Relaxed crystal structures

OsIrBe2Si (P4/nmm), relaxed in r2SCAN:
{"group": "P4/nmm", "origin": 2, "cell": {"a": 2.934, "c": 13.189}, "sites": [["Be", "2a", 0.75, 0.25, 0], ["Be", "2b", 0.75, 0.25, 0.5], ["Ir", "2c", 0.25, 0.25, 0.1397], ["Si", "2c", 0.25, 0.25, 0.7476], ["Os", "2c", 0.25, 0.25, 0.3564]]}

MgIr2B2 (P4/nmm), relaxed in r2SCAN:
{"group": "P4/nmm", "origin": 2, "cell": {"a": 3.839, "c": 8.291}, "sites": [["Mg", "2c", 0.25, 0.25, 0.2558], ["Ir", "2a", 0.75, 0.25, 0], ["Ir", "2c", 0.25, 0.25, 0.6219], ["B", "2b", 0.75, 0.25, 0.5], ["B", "2c", 0.25, 0.25, 0.8804]]}

IrBe2B2 (P4/nmm), relaxed in r2SCAN:
{"group": "P4/nmm", "origin": 2, "cell": {"a": 2.843, "c": 10.968}, "sites": [["Ir", "2c", 0.25, 0.25, 0.2039], ["Be", "2a", 0.75, 0.25, 0], ["Be", "2c", 0.25, 0.25, 0.6304], ["B", "2b", 0.75, 0.25, 0.5], ["B", "2c", 0.25, 0.25, 0.8706]]}

IrBe2B2 (I4/mmm), no spin, relaxed in r2SCAN:
{"group": "I4/mmm", "cell": {"a": 3.13, "c": 8.571}, "sites": [["Ir", "2a", 0, 0, 0], ["Be", "4d", 0, 0.5, 0.25], ["B", "4e", 0, 0, 0.4033]]}

Ir2BeB2 (I4/mmm), relaxed in r2SCAN:
{"group": "I4/mmm", "cell": {"a": 3.832, "c": 7.413}, "sites": [["Be", "2a", 0, 0, 0], ["Ir", "4d", 0, 0.5, 0.25], ["B", "4e", 0, 0, 0.385]]}

Ir2BeB2 (I4/mmm), relaxed in r2SCAN:
{"group": "I4/mmm", "cell": {"a": 2.875, "c": 12.039}, "sites": [["Be", "2a", 0, 0, 0], ["B", "4d", 0, 0.5, 0.25], ["Ir", "4e", 0, 0, 0.3831]]}

OsIrBeB2 (P4/nmm), relaxed in r2SCAN:
{"group": "P4/nmm", "origin": 2, "cell": {"a": 2.841, "c": 12.176}, "sites": [["B", "2a", 0.75, 0.25, 0], ["B", "2b", 0.75, 0.25, 0.5], ["Ir", "2c", 0.25, 0.25, 0.1338], ["Be", "2c", 0.25, 0.25, 0.7479], ["Os", "2c", 0.25, 0.25, 0.3637]]}

OsIrAlB2 (P4/nmm), relaxed in r2SCAN:
{"group": "P4/nmm", "origin": 2, "cell": {"a": 2.961, "c": 12.595}, "sites": [["B", "2a", 0.75, 0.25, 0], ["B", "2b", 0.75, 0.25, 0.5], ["Ir", "2c", 0.25, 0.25, 0.1251], ["Al", "2c", 0.25, 0.25, 0.7431], ["Os", "2c", 0.25, 0.25, 0.3713]]}

RhIrBeB2 (P4/nmm), relaxed in r2SCAN:
{"group": "P4/nmm", "origin": 2, "cell": {"a": 2.86, "c": 12.022}, "sites": [["B", "2a", 0.75, 0.25, 0], ["B", "2b", 0.75, 0.25, 0.5], ["Ir", "2c", 0.25, 0.25, 0.1339], ["Be", "2c", 0.25, 0.25, 0.7493], ["Rh", "2c", 0.25, 0.25, 0.3675]]}

CoIrBeB2 (P4/nmm), relaxed in r2SCAN:
{"group": "P4/nmm", "origin": 2, "cell": {"a": 2.79, "c": 11.534}, "sites": [["B", "2a", 0.75, 0.25, 0], ["B", "2b", 0.75, 0.25, 0.5], ["Ir", "2c", 0.25, 0.25, 0.142], ["Be", "2c", 0.25, 0.25, 0.7325], ["Co", "2c", 0.25, 0.25, 0.3727]]}

Ir2Be2B (P4/nmm), relaxed in r2SCAN:
{"group": "P4/nmm", "origin": 2, "cell": {"a": 2.859, "c": 12.489}, "sites": [["B", "2a", 0.75, 0.25, 0], ["Be", "2b", 0.75, 0.25, 0.5], ["Ir", "2c", 0.25, 0.25, 0.1294], ["Be", "2c", 0.25, 0.25, 0.7521], ["Ir", "2c", 0.25, 0.25, 0.3521]]}

IrPtBeB2 (P4/nmm), relaxed in r2SCAN:
{"group": "P4/nmm", "origin": 2, "cell": {"a": 2.946, "c": 11.903}, "sites": [["B", "2a", 0.75, 0.25, 0], ["B", "2b", 0.75, 0.25, 0.5], ["Ir", "2c", 0.25, 0.25, 0.1325], ["Be", "2c", 0.25, 0.25, 0.7528], ["Pt", "2c", 0.25, 0.25, 0.3665]]}

RhIrBeB2 (P4/nmm), relaxed in HSE06:
{"group": "P4/nmm", "origin": 2, "cell": {"a": 2.845, "c": 11.981}, "sites": [["B", "2a", 0.75, 0.25, 0], ["B", "2b", 0.75, 0.25, 0.5], ["Ir", "2c", 0.25, 0.25, 0.1339], ["Be", "2c", 0.25, 0.25, 0.7489], ["Rh", "2c", 0.25, 0.25, 0.368]]}
